Relaxed structures: P42/mnm SnO2(110) on P42/mnm TiO2(100)

3 cells of SnO2(110) on 5 of TiO2(100), with [1-11] along [012]; the film is strained by +4.4% and +0.5% in the plane and −1.2% along its normal. The learned potential PET-MAD placed the film on the substrate, for up to three pairs of terminations. DFT then relaxed up to 6 Å on each side of the interface, with the rest of the substrate held and the rest of the film rigid, and the same atoms of each slab alone.

The interface (152 O, 36 Sn and 40 Ti atoms), relaxed in r2SCAN+rVV10:
228
Lattice="-5.9148 4.5875 0 -2.9574 -9.175 0 0 0 51.2" pbc="T T F"
O -2.959 -7.46 6.64
O -5.917 -2.873 6.64
O -2.959 -2.873 6.64
O -5.917 1.715 6.64
O -2.959 1.715 6.64
Ti -4.44 -6.964 7.615
Ti -7.397 -2.377 7.615
Ti -4.44 -2.376 7.615
Ti -1.482 -2.377 7.615
Ti -4.44 2.211 7.615
O -5.912 -5.762 8.397
O -2.955 -5.762 8.397
O -5.912 -1.175 8.397
O -2.955 -1.175 8.397
O -5.912 3.413 8.397
O -7.393 -3.583 8.983
O -4.435 -3.583 8.983
O -1.478 -3.583 8.983
O -4.435 1.005 8.983
O -1.478 1.005 8.983
Ti -5.925 -4.62 9.857
Ti -2.967 -4.62 9.857
Ti -5.925 -0.033 9.857
Ti -2.967 -0.033 9.857
Ti -5.925 4.555 9.857
O -7.394 -5.435 10.752
O -4.437 -5.435 10.752
O -7.394 -0.848 10.752
O -4.437 -0.848 10.752
O -1.479 -0.848 10.752
O -2.957 -7.725 11.265
O -5.914 -3.138 11.265
O -2.957 -3.138 11.265
O -5.914 1.45 11.265
O -2.957 1.45 11.265
Ti -4.436 -6.881 12.17
Ti -7.394 -2.294 12.17
Ti -4.436 -2.294 12.17
Ti -1.479 -2.294 12.17
Ti -4.436 2.294 12.17
O -5.915 -5.983 13.068
O -2.957 -5.983 13.068
O -5.915 -1.396 13.068
O -2.957 -1.396 13.068
O -5.915 3.192 13.068
O -7.393 -3.69 13.566
O -4.436 -3.689 13.566
O -1.479 -3.689 13.566
O -4.436 0.898 13.566
O -1.479 0.898 13.566
Ti -5.915 -4.588 14.464
Ti -2.957 -4.588 14.464
Ti -5.915 0 14.464
Ti -2.957 0 14.464
Ti 0 0 14.464
O -7.393 -5.485 15.362
O -4.436 -5.485 15.362
O -7.393 -0.898 15.362
O -4.436 -0.898 15.362
O -1.479 -0.898 15.362
O -2.957 -7.779 15.86
O -5.915 -3.192 15.86
O -2.957 -3.192 15.86
O -5.915 1.396 15.86
O -2.957 1.396 15.86
Ti -4.436 -6.881 16.758
Ti -7.394 -2.294 16.758
Ti -4.436 -2.294 16.758
Ti -1.479 -2.294 16.758
Ti -4.436 2.294 16.758
O -5.915 -5.983 17.655
O -2.957 -5.983 17.655
O -5.915 -1.396 17.655
O -2.957 -1.396 17.655
O -5.915 3.192 17.655
O -7.393 -3.69 18.153
O -4.436 -3.689 18.153
O -1.479 -3.689 18.153
O -4.436 0.898 18.153
O -1.479 0.898 18.153
Ti -5.915 -4.588 19.051
Ti -2.957 -4.588 19.051
Ti -5.915 0 19.051
Ti -2.957 0 19.051
Ti 0 0 19.051
O -7.402 -5.47 19.938
O -4.44 -5.477 19.911
O -7.377 -0.885 19.942
O -4.429 -0.885 19.984
O -1.495 -0.888 19.963
O -2.903 -7.766 20.427
O -2.989 1.449 20.379
O -5.889 -3.214 20.512
O -2.982 -3.192 20.487
O -5.927 1.403 20.453
Ti -4.343 -6.898 21.277
Ti -1.486 -2.403 21.33
Ti -4.381 2.314 21.272
Ti -4.507 -2.308 21.423
Ti -7.346 -2.195 21.441
O -5.952 -5.965 22.195
O -2.926 -5.935 22.156
O -5.962 3.212 22.222
O -5.88 -1.36 22.262
O -2.939 -1.403 22.387
O -1.522 0.887 22.501
O -1.509 -3.705 22.748
O -4.416 0.997 22.755
O -7.388 -3.595 22.891
O -4.468 -3.623 22.935
Ti -8.805 -4.628 23.482
Ti -2.967 0.061 23.452
Ti -5.802 -4.753 23.66
Ti -2.946 -4.691 23.813
Ti -5.958 0.333 23.872
O -4.307 -5.763 24.231
O -4.659 3.604 24.515
O -7.279 -0.956 24.645
O -4.32 -0.431 24.749
O -1.389 0.26 24.754
O -6.219 1.687 24.973
O -2.978 -3.503 25.391
O -5.857 -4.358 25.515
O -3.392 1.67 26.52
Sn -7.224 -5.573 26.565
O -8.197 -3.702 26.596
Sn -1.448 -2.688 26.646
Sn -4.336 -8.021 26.66
Sn -7.318 -1.751 26.661
O -3.486 -6.03 26.758
Sn -4.356 -4.084 26.808
O -5.268 -2.191 26.823
Sn -4.347 -0.323 26.771
O -2.33 -0.82 26.876
O -6.402 0.101 27.019
O -5.783 2.801 27.734
O -5.84 -4.934 27.979
O -2.87 -3.378 27.999
O -4.354 -7.976 28.706
O -7.324 -1.868 28.725
O -4.33 -0.26 28.774
Sn -5.813 2.751 29.934
Sn -2.878 -7.185 29.972
O -3.777 -5.306 30.001
Sn -5.837 -4.897 30
O -7.9 -4.492 29.97
Sn -2.863 -3.365 30.014
O -4.926 -2.951 29.979
O -1.94 -1.428 29.974
Sn -5.838 -1.073 29.973
Sn -2.853 0.452 30.011
O -6.712 0.823 29.978
O -3.777 2.334 29.974
O -4.347 -7.955 31.262
O -7.304 -1.839 31.262
O -4.347 -0.31 31.262
O -5.826 -4.897 32.023
O -2.869 -3.368 32.023
O -5.826 2.748 32.023
Sn -4.346 -7.957 33.302
O -3.444 -6.009 33.302
Sn -7.304 -5.663 33.302
Sn -4.347 -4.134 33.302
O -8.205 -3.786 33.302
Sn -1.389 -2.605 33.302
O -5.248 -2.257 33.302
Sn -7.304 -1.84 33.302
O -2.29 -0.727 33.302
Sn -4.346 -0.311 33.302
O -6.401 0.107 33.302
O -3.444 1.636 33.302
O -5.825 -4.897 34.582
O -2.868 -3.368 34.582
O -5.825 2.749 34.582
O -4.348 -7.956 35.343
O -7.305 -1.839 35.343
O -4.348 -0.31 35.343
Sn -2.868 -7.192 36.622
O -3.769 -5.315 36.622
Sn -5.825 -4.898 36.623
O -7.88 -4.48 36.622
Sn -2.868 -3.369 36.623
O -4.923 -2.951 36.622
O -1.965 -1.422 36.622
Sn -5.826 -1.076 36.622
Sn -2.868 0.454 36.622
O -6.726 0.802 36.622
O -3.769 2.331 36.622
Sn -5.825 2.748 36.623
O -4.347 -7.955 37.902
O -7.304 -1.839 37.902
O -4.347 -0.31 37.902
O -5.826 -4.897 38.663
O -2.869 -3.368 38.663
O -5.826 2.748 38.663
O -3.452 -6.004 39.927
Sn -7.304 -5.666 39.891
Sn -4.347 -4.136 39.891
O -8.198 -3.797 39.926
Sn -1.389 -2.607 39.891
O -5.241 -2.268 39.926
O -2.283 -0.739 39.926
O -6.409 0.113 39.927
O -3.452 1.642 39.927
Sn -4.347 -7.96 39.971
Sn -7.304 -1.843 39.971
Sn -4.347 -0.314 39.971
O -5.825 -4.899 41.187
O -2.868 -3.37 41.187
O -5.825 2.747 41.187
O -4.345 -7.959 41.999
O -7.302 -1.842 41.999
O -4.345 -0.313 41.999
Sn -5.826 -4.904 43.177
Sn -2.868 -3.375 43.177
Sn -5.826 2.741 43.177
Sn -2.867 -7.197 43.432
O -3.8 -5.264 43.418
O -7.849 -4.543 43.423
O -4.892 -3.014 43.423
O -1.934 -1.485 43.423
Sn -5.825 -1.08 43.432
Sn -2.867 0.449 43.432
O -6.758 0.853 43.418
O -3.8 2.382 43.418
O -4.348 -7.958 44.557
O -7.305 -1.841 44.557
O -4.348 -0.312 44.557

The strained slab of P42/mnm SnO2(110) alone (72 O and 36 Sn atoms), relaxed in r2SCAN+rVV10:
108
Lattice="-5.9148 4.5875 0 -2.9574 -9.175 0 0 0 33.6" pbc="T T F"
O -5.831 -4.904 7.208
O -2.874 -3.375 7.209
O -5.831 2.741 7.209
Sn -7.31 -5.67 8.334
Sn -4.352 -4.14 8.334
Sn -1.395 -2.611 8.334
O -3.419 -6.071 8.359
O -8.242 -3.739 8.359
O -5.285 -2.209 8.359
O -2.328 -0.68 8.359
O -6.376 0.046 8.358
O -3.419 1.575 8.358
Sn -4.352 -7.963 8.591
Sn -7.31 -1.846 8.592
Sn -4.352 -0.317 8.592
O -5.83 -4.905 9.77
O -2.873 -3.375 9.77
O -5.83 2.742 9.77
O -4.352 -7.961 10.572
O -7.31 -1.844 10.572
O -4.352 -0.315 10.572
O -3.767 -5.331 11.836
Sn -5.832 -4.903 11.791
O -7.896 -4.474 11.836
Sn -2.874 -3.374 11.791
O -4.939 -2.945 11.836
O -1.981 -1.416 11.835
O -6.725 0.785 11.837
O -3.767 2.314 11.836
Sn -5.832 2.743 11.791
Sn -2.874 -7.196 11.872
Sn -5.831 -1.08 11.872
Sn -2.873 0.45 11.872
O -4.353 -7.96 13.1
O -7.31 -1.843 13.1
O -4.353 -0.314 13.1
O -5.832 -4.901 13.86
O -2.875 -3.372 13.86
O -5.832 2.744 13.86
Sn -4.352 -7.961 15.14
O -3.45 -6.013 15.139
Sn -7.31 -5.667 15.14
Sn -4.353 -4.138 15.14
O -8.211 -3.79 15.14
Sn -1.395 -2.609 15.14
O -5.253 -2.261 15.14
Sn -7.309 -1.844 15.14
O -2.296 -0.732 15.14
Sn -4.352 -0.315 15.14
O -6.407 0.103 15.139
O -3.45 1.632 15.139
O -5.831 -4.901 16.42
O -2.874 -3.372 16.42
O -5.831 2.745 16.42
O -4.353 -7.96 17.18
O -7.311 -1.843 17.18
O -4.353 -0.314 17.18
Sn -2.874 -7.196 18.46
O -3.775 -5.319 18.46
Sn -5.831 -4.902 18.46
O -7.886 -4.484 18.459
Sn -2.873 -3.373 18.46
O -4.928 -2.955 18.459
O -1.971 -1.426 18.459
Sn -5.831 -1.08 18.46
Sn -2.874 0.449 18.46
O -6.732 0.798 18.46
O -3.775 2.327 18.46
Sn -5.831 2.744 18.46
O -4.353 -7.96 19.74
O -7.31 -1.843 19.74
O -4.353 -0.314 19.74
O -5.832 -4.901 20.5
O -2.875 -3.372 20.5
O -5.832 2.744 20.5
Sn -7.31 -5.67 21.729
Sn -4.352 -4.141 21.729
Sn -1.395 -2.611 21.729
Sn -4.353 -7.964 21.809
O -3.458 -6.008 21.765
O -8.204 -3.801 21.764
O -5.246 -2.272 21.764
Sn -7.31 -1.847 21.809
O -2.289 -0.743 21.764
Sn -4.353 -0.318 21.809
O -6.415 0.108 21.765
O -3.458 1.638 21.765
O -5.831 -4.903 23.024
O -2.874 -3.374 23.024
O -5.831 2.743 23.024
O -4.351 -7.963 23.837
O -7.308 -1.846 23.837
O -4.351 -0.317 23.837
Sn -5.831 -4.909 25.014
Sn -2.874 -3.38 25.014
Sn -5.831 2.737 25.014
Sn -2.873 -7.201 25.269
O -3.806 -5.268 25.256
O -7.855 -4.547 25.261
O -4.897 -3.018 25.261
O -1.94 -1.489 25.261
Sn -5.83 -1.084 25.269
Sn -2.873 0.445 25.269
O -6.763 0.848 25.256
O -3.806 2.377 25.256
O -4.354 -7.962 26.395
O -7.311 -1.845 26.395
O -4.354 -0.316 26.395
